Relaxed structures: I4/mmm Pa(101) on I41/amd Sn(100)

7 cells of Pa(101) on 4 of Sn(100), with [13-1] along [01-1]; the film is strained by +4.5% and +3.1% in the plane and −6.6% along its normal. The learned potential PET-MAD placed the film on the substrate, for up to three pairs of terminations. DFT then relaxed up to 6 Å on each side of the interface, with the rest of the substrate held and the rest of the film rigid, and the same atoms of each slab alone.

The interface (Pa35Sn32), relaxed in r2SCAN+rVV10:
67
Lattice="3.1853 5.8365 0 -9.5558 5.8365 0 0 0 34.56" pbc="T T F"
Sn -3.623 2.922 6.975
Sn -0.438 2.922 6.975
Sn -6.81 5.84 7.014
Sn -3.624 5.84 7.014
Sn -0.439 5.84 7.014
Sn 2.746 5.84 7.014
Sn -6.809 8.759 6.975
Sn -3.623 8.759 6.975
Sn -1.763 2.917 9.715
Sn 1.422 2.916 9.715
Sn -8.607 5.835 9.733
Sn -5.422 5.835 9.733
Sn -2.237 5.835 9.733
Sn 0.949 5.835 9.733
Sn -4.948 8.753 9.715
Sn -1.763 8.753 9.715
Sn -0.675 2.922 12.574
Sn -6.49 5.844 12.626
Sn 3.055 5.837 12.632
Sn -7.02 8.768 12.553
Sn -3.869 2.914 12.69
Sn -3.298 5.833 12.721
Sn -0.127 5.825 12.712
Sn -3.833 8.77 12.699
Sn -0.73 2.797 15.482
Sn -6.988 8.776 15.482
Sn 3.011 5.799 15.603
Sn -6.535 5.962 15.586
Sn -3.761 2.901 15.689
Sn -0.248 5.709 15.693
Sn -3.426 5.881 15.701
Sn -3.749 8.893 15.688
Pa 1.017 3.542 18.116
Pa -1.914 4.152 18.145
Pa -5.234 4.658 18.149
Pa 1.323 6.794 18.188
Pa -1.976 7.302 18.157
Pa -5.289 7.833 18.188
Pa -8.237 5.406 18.355
Pa -0.219 1.732 20.444
Pa -6.643 10.029 20.427
Pa -3.362 2.549 20.514
Pa -0.155 5.066 20.543
Pa -3.347 5.83 20.499
Pa -6.585 6.686 20.476
Pa -3.381 9.108 20.52
Pa -1.502 3.36 22.854
Pa -4.688 4.194 22.854
Pa -7.873 5.028 22.854
Pa 1.683 5.862 22.854
Pa -1.502 6.695 22.854
Pa -4.687 7.529 22.854
Pa -7.873 8.363 22.854
Pa 0.405 0.888 25.23
Pa -2.78 1.722 25.23
Pa 0.405 4.223 25.23
Pa -2.78 5.057 25.23
Pa -5.965 5.891 25.23
Pa -2.78 8.392 25.23
Pa -5.965 9.226 25.23
Pa -1.135 2.898 27.453
Pa -4.321 3.732 27.453
Pa 2.05 5.4 27.453
Pa -1.135 6.234 27.453
Pa -4.321 7.067 27.453
Pa -7.506 7.901 27.453
Pa -4.321 10.402 27.453

The strained slab of I4/mmm Pa(101) alone (Pa35), relaxed in r2SCAN+rVV10:
35
Lattice="3.1853 5.8365 0 -9.5558 5.8365 0 0 0 23.04" pbc="T T F"
Pa 0.913 3.386 7.113
Pa -2.258 4.219 7.118
Pa -5.317 5.151 7.119
Pa -8.456 6.049 7.124
Pa 1.09 6.854 7.124
Pa -2.198 7.64 7.141
Pa -5.475 8.41 7.117
Pa -0.468 1.966 9.33
Pa -3.677 2.793 9.31
Pa -0.43 5.303 9.302
Pa -3.611 6.147 9.31
Pa -6.818 6.969 9.322
Pa -3.669 9.474 9.312
Pa -6.827 10.303 9.306
Pa 1.457 2.794 11.709
Pa -1.729 3.627 11.709
Pa -4.914 4.461 11.709
Pa -8.099 5.295 11.709
Pa 1.457 6.129 11.709
Pa -1.729 6.963 11.709
Pa -4.914 7.796 11.709
Pa 0.179 1.155 14.085
Pa -3.006 1.989 14.085
Pa 0.179 4.49 14.085
Pa -3.006 5.324 14.085
Pa -6.192 6.158 14.085
Pa -3.006 8.659 14.085
Pa -6.192 9.493 14.085
Pa -1.362 3.166 16.308
Pa -4.547 3.999 16.308
Pa -7.732 4.833 16.308
Pa 1.823 5.667 16.308
Pa -1.362 6.501 16.308
Pa -4.547 7.335 16.308
Pa -7.732 8.168 16.308
